Relaxed surfaces of HfInGa6Ni6 (R-3m)

Miller indices refer to the conventional cell with roughly a = 8.3 Å, c = 9.8 Å. A slab's termination, or an adsorbate's site, needn't be the most stable one. Unless it was free, the lattice is the bulk crystal's, which may come from another functional.

A (11-20) slab (12 Ga, 2 Hf, 2 In and 12 Ni atoms), relaxed in r2SCAN+rVV10 with the first 14 atoms held:
28
Lattice="5.8339 0 0 -0.341 8.1218 0 0 0 21.3024" pbc="T T F"
Ga 0 0 9.617
In 2.917 0 9.617
Ni 1.334 2.023 9.617
Hf -0.171 4.061 9.617
Ga 2.746 4.061 9.617
Ni 4.159 6.099 9.617
Ni 1.463 0.032 11.735
Ga -0.085 2.03 11.71
Ga 2.832 2.03 11.71
Ni 4.201 4.029 11.685
Ni 1.292 4.092 11.685
Ga -0.256 6.091 11.71
Ga 2.661 6.091 11.71
Ni 4.03 8.09 11.735
Ga 2.92 2.029 7.406
Ga 2.573 6.093 7.406
Ga 5.625 2.038 7.502
Ga -0.132 6.084 7.502
Ni 1.349 0.142 7.614
Ni 1.369 3.968 7.624
Ni 4.124 4.154 7.624
Ni 4.144 7.979 7.614
Ni 4.317 2.065 13.569
Ni 1.176 6.057 13.569
Hf 0 0 13.828
Ga 2.917 0 13.792
Ga -0.171 4.061 13.809
In 2.746 4.061 14.131

A (11-20) slab (12 Ga, 2 Hf, 2 In and 12 Ni atoms), relaxed in r2SCAN+rVV10 with the first 14 atoms held:
28
Lattice="5.8339 0 0 -0.341 8.1218 0 0 0 21.3024" pbc="T T F"
In 2.746 4.061 5.922
Hf 0 0 6.224
Ga -0.171 4.061 6.243
Ga 2.917 0 6.26
Ni 4.317 2.065 6.483
Ni 1.176 6.057 6.483
Ni 1.463 0.032 8.318
Ga -0.085 2.03 8.343
Ga 2.832 2.03 8.343
Ga -0.256 6.091 8.343
Ga 2.661 6.091 8.343
Ni 4.03 8.09 8.318
Ni 4.201 4.029 8.367
Ni 1.292 4.092 8.367
Ni 1.336 2.027 10.323
Ni 4.156 6.094 10.323
Ga 0 0 10.405
Ga 2.746 4.061 10.414
In 2.917 0 10.486
Hf -0.171 4.061 10.46
Ni 1.327 0.14 12.442
Ni 1.382 3.978 12.43
Ni 4.111 4.144 12.43
Ni 4.166 7.981 12.442
Ga 5.64 2.038 12.543
Ga -0.147 6.084 12.543
Ga 2.905 2.028 12.656
Ga 2.588 6.094 12.656

A (11-20) slab with C added as an adsorbate (1 C, 12 Ga, 2 Hf, 2 In and 12 Ni atoms), relaxed in r2SCAN+rVV10 with the first 14 atoms held:
29
Lattice="5.8339 0 0 -0.341 8.1218 0 0 0 21.3024" pbc="T T F"
Ga 2.92 2.029 6.156
Ga 2.573 6.093 6.156
Ga 5.625 2.038 6.252
Ga -0.132 6.084 6.252
Ni 1.349 0.142 6.364
Ni 1.369 3.968 6.374
Ni 4.124 4.154 6.374
Ni 4.144 7.979 6.364
Ga 0 0 8.367
In 2.917 0 8.367
Ni 1.334 2.023 8.367
Hf -0.171 4.061 8.367
Ga 2.746 4.061 8.367
Ni 4.159 6.099 8.367
Ga -0.074 6.005 10.281
Ga -0.081 2.137 10.415
Ni 1.457 4.049 10.41
Ni 4.145 4.053 10.442
Ni 4.122 8.067 10.415
Ga 2.789 1.984 10.477
Ga 2.795 6.095 10.522
Ni 1.232 0.045 10.738
C 5.635 0.646 11.872
Ni 4.282 1.865 12.341
Ni 1.315 5.961 12.367
Ga 5.654 4.071 12.472
Ga 2.578 0.083 12.718
Hf 4.762 6.942 12.73
In 2.819 3.958 12.93

A (11-20) slab with C added as an adsorbate (1 C, 12 Ga, 2 Hf, 2 In and 12 Ni atoms), relaxed in r2SCAN+rVV10 with the first 14 atoms held:
29
Lattice="5.8339 0 0 -0.341 8.1218 0 0 0 21.3024" pbc="T T F"
In 2.746 4.061 5.922
Hf 0 0 6.224
Ga -0.171 4.061 6.243
Ga 2.917 0 6.26
Ni 4.317 2.065 6.483
Ni 1.176 6.057 6.483
Ni 1.463 0.032 8.318
Ga -0.085 2.03 8.343
Ga 2.832 2.03 8.343
Ga -0.256 6.091 8.343
Ga 2.661 6.091 8.343
Ni 4.03 8.09 8.318
Ni 4.201 4.029 8.367
Ni 1.292 4.092 8.367
Ni 1.334 2.01 10.317
Ni 4.172 6.124 10.319
Ga 5.831 0.016 10.424
Ga 2.741 4.076 10.351
In 2.917 0 10.485
Hf 5.66 4.058 10.464
Ni 1.369 0.011 12.498
Ni 1.576 3.901 12.468
Ni 3.912 4.24 12.468
Ni 4.129 8.121 12.501
Ga 2.957 1.95 12.701
Ga -0.011 1.968 12.744
Ga 2.535 6.185 12.713
Ga 5.519 6.151 12.693
C 5.659 4.053 12.775

A (11-20) slab (12 Ga, 2 Hf, 2 In and 12 Ni atoms), relaxed in r2SCAN+rVV10 with the first 14 atoms held:
28
Lattice="5.8339 0 0 -0.341 8.1218 0 0 0 21.3024" pbc="T T F"
Ga 2.92 2.029 6.156
Ga 2.573 6.093 6.156
Ga 5.625 2.038 6.252
Ga -0.132 6.084 6.252
Ni 1.349 0.142 6.364
Ni 1.369 3.968 6.374
Ni 4.124 4.154 6.374
Ni 4.144 7.979 6.364
Ga 0 0 8.367
In 2.917 0 8.367
Ni 1.334 2.023 8.367
Hf -0.171 4.061 8.367
Ga 2.746 4.061 8.367
Ni 4.159 6.099 8.367
Ga -0.048 2.069 10.447
Ni 1.414 4.067 10.397
Ni 4.076 4.051 10.397
Ni 1.356 0.02 10.499
Ga 2.775 1.989 10.47
Ga 5.537 6.049 10.452
Ga 2.713 6.129 10.464
Ni 4.137 8.098 10.499
Ni 4.313 2.07 12.28
Ni 1.179 6.048 12.28
Ga -0.167 4.056 12.486
Ga 2.576 8.118 12.503
Hf 0.001 -0.001 12.603
In 2.752 4.067 12.895
